Relaxed structures from a DFT study of the aqueous equilibrium [Sn(OH)4(H2O)2] + C5H8O2 ⇌ [Sn(C5H7O2)(OH)3(H2O)] + 2 H2O; ligand, in any protonation state: acetylacetonate

They can include metastable forms and fragments. Learned potentials proposed many of the starting structures.

A dissolved species (5 C, 12 H, 6 O and 1 Sn atoms, singlet), relaxed in B3LYP-D4 in a continuum of water:
24
pbc="F F F"
Sn -1.595 -0.529 0.495
C 2.703 -1.273 1.207
C 1.488 -0.566 0.687
O 0.367 -1.126 0.988
C 1.626 0.61 -0.067
C 0.584 1.376 -0.611
C 0.889 2.618 -1.391
O -0.672 1.101 -0.5
H 2.631 -1.352 2.304
H 3.632 -0.759 0.933
H 2.716 -2.301 0.808
H 2.64 0.965 -0.243
H 0.466 2.52 -2.404
H 1.966 2.812 -1.458
H 0.387 3.475 -0.913
O -0.999 -1.495 -1.522
O -1.673 0.454 2.264
O -3.373 -0.015 -0.32
O -2.131 -2.403 1.017
H -1.477 -2.323 -1.704
H -1.152 -0.925 -2.296
H -2.577 0.752 2.45
H -3.36 0.904 -0.631
H -3.088 -2.519 0.907

A dissolved species (5 C, 10 H, 5 O and 1 Sn atoms, singlet), relaxed in B3LYP-D4 in a continuum of water:
21
pbc="F F F"
Sn -0.497 -0.997 1.586
C -1.871 1.261 -1.92
C -0.873 0.673 -0.973
O -1.403 0.057 0.044
C 0.496 0.808 -1.203
C 1.52 0.312 -0.375
C 2.957 0.55 -0.722
O 1.322 -0.353 0.708
H -2.529 0.459 -2.294
H -1.387 1.768 -2.763
H -2.509 1.975 -1.373
H 0.798 1.353 -2.095
H 3.432 1.115 0.097
H 3.07 1.1 -1.663
H 3.476 -0.42 -0.789
O 0.246 -0.172 3.241
O -2.317 -1.328 2.392
O 0.043 -2.842 1.052
H -0.395 -0.243 3.968
H -2.964 -1.59 1.717
H -0.613 -3.487 1.366

A dissolved species (5 C, 12 H, 6 O and 1 Sn atoms, singlet), relaxed in B3LYP-D4 in a continuum of water:
24
pbc="F F F"
Sn 0.624 1.159 1.15
C 1.781 -2.435 -1.147
C 0.87 -1.384 -0.588
O 1.461 -0.474 0.108
C -0.509 -1.439 -0.84
C -1.474 -0.528 -0.384
C -2.917 -0.717 -0.739
O -1.228 0.507 0.347
H 2.54 -1.951 -1.783
H 2.317 -2.924 -0.318
H 1.237 -3.188 -1.73
H -0.865 -2.268 -1.449
H -3.275 0.177 -1.276
H -3.08 -1.608 -1.357
H -3.508 -0.795 0.188
O -0.257 2.846 1.83
O 2.52 1.831 1.299
O 0.464 -0.041 2.775
O 0.692 2.093 -0.964
H 0.203 0.473 3.555
H 2.543 2.655 1.809
H -1.224 2.76 1.831
H -0.177 2.374 -1.299
H 1.264 2.878 -1.018

A dissolved species (5 C, 12 H, 6 O and 1 Sn atoms, singlet), relaxed in B3LYP-D4 in a continuum of water:
24
pbc="F F F"
Sn 0.475 1.15 1.166
C 1.707 -2.273 -1.349
C 0.774 -1.304 -0.689
O 1.352 -0.394 0.019
C -0.613 -1.429 -0.864
C -1.598 -0.602 -0.305
C -3.047 -0.862 -0.585
O -1.37 0.409 0.461
H 1.174 -3.02 -1.949
H 2.412 -1.716 -1.988
H 2.306 -2.779 -0.574
H -0.957 -2.248 -1.494
H -3.488 0.032 -1.056
H -3.195 -1.732 -1.236
H -3.576 -1.018 0.369
O -0.581 2.793 1.688
O 2.374 1.796 1.435
O 0.245 -0.023 2.801
O 0.499 2.102 -0.942
H 0.994 0.088 3.407
H 2.383 2.6 1.978
H 0.001 3.456 2.094
H 0.43 3.072 -0.925
H 1.296 1.902 -1.463

A dissolved species with 12 outer waters (5 C, 36 H, 18 O and 1 Sn atoms, singlet), relaxed in B3LYP-D4 in a continuum of water:
60
pbc="F F F"
Sn -0.145 -0.219 -0.388
C 4.052 -1.504 0.191
C 2.923 -0.611 -0.229
O 1.749 -1.087 -0.004
C 3.189 0.636 -0.815
C 2.233 1.572 -1.235
C 2.666 2.877 -1.832
O 0.957 1.418 -1.144
H 3.962 -1.707 1.271
H 5.033 -1.062 -0.021
H 3.959 -2.471 -0.329
H 4.235 0.905 -0.951
H 2.159 3.018 -2.8
H 3.753 2.931 -1.967
H 2.337 3.696 -1.173
O 0.193 -1.028 -2.413
O -0.124 0.679 1.441
O -1.888 0.606 -1.015
O -0.887 -2.043 0.122
H -0.507 -1.706 -2.618
H 0.155 -0.318 -3.128
H -0.923 0.424 1.971
H -1.75 1.331 -1.665
H -1.782 -1.974 0.522
O -3.792 -1.101 -1.642
H -3.101 -0.391 -1.476
H -4.554 -0.654 -2.039
O -0.472 4.511 -1.106
H -0.278 4.078 -0.234
H -1.127 5.196 -0.907
O 0.146 0.916 -4.186
H -0.29 0.694 -5.023
H -0.423 1.609 -3.768
O 0.675 -3.727 1.506
H 0.079 -3.118 0.989
H 0.111 -4.469 1.769
O -1.746 -2.912 -2.363
H -2.57 -2.38 -2.355
H -1.458 -2.854 -1.421
O 1.348 -2.254 3.748
H 1.147 -2.767 2.929
H 1.656 -1.369 3.44
O -3.551 -1.804 0.987
H -4.011 -2.623 1.226
H -3.824 -1.595 0.06
O 2.076 0.286 2.911
H 1.262 0.47 2.365
H 2.026 0.905 3.654
O 0.148 3.35 1.283
H 0.016 2.364 1.349
H -0.353 3.724 2.023
O -1.445 2.679 -2.838
H -1.093 3.386 -2.232
H -2.22 3.063 -3.274
O -2.334 -0.097 2.875
H -1.939 -0.701 3.55
H -2.811 -0.684 2.25
O -1.099 -1.666 4.777
H -0.205 -1.918 4.418
H -1.542 -2.507 4.966
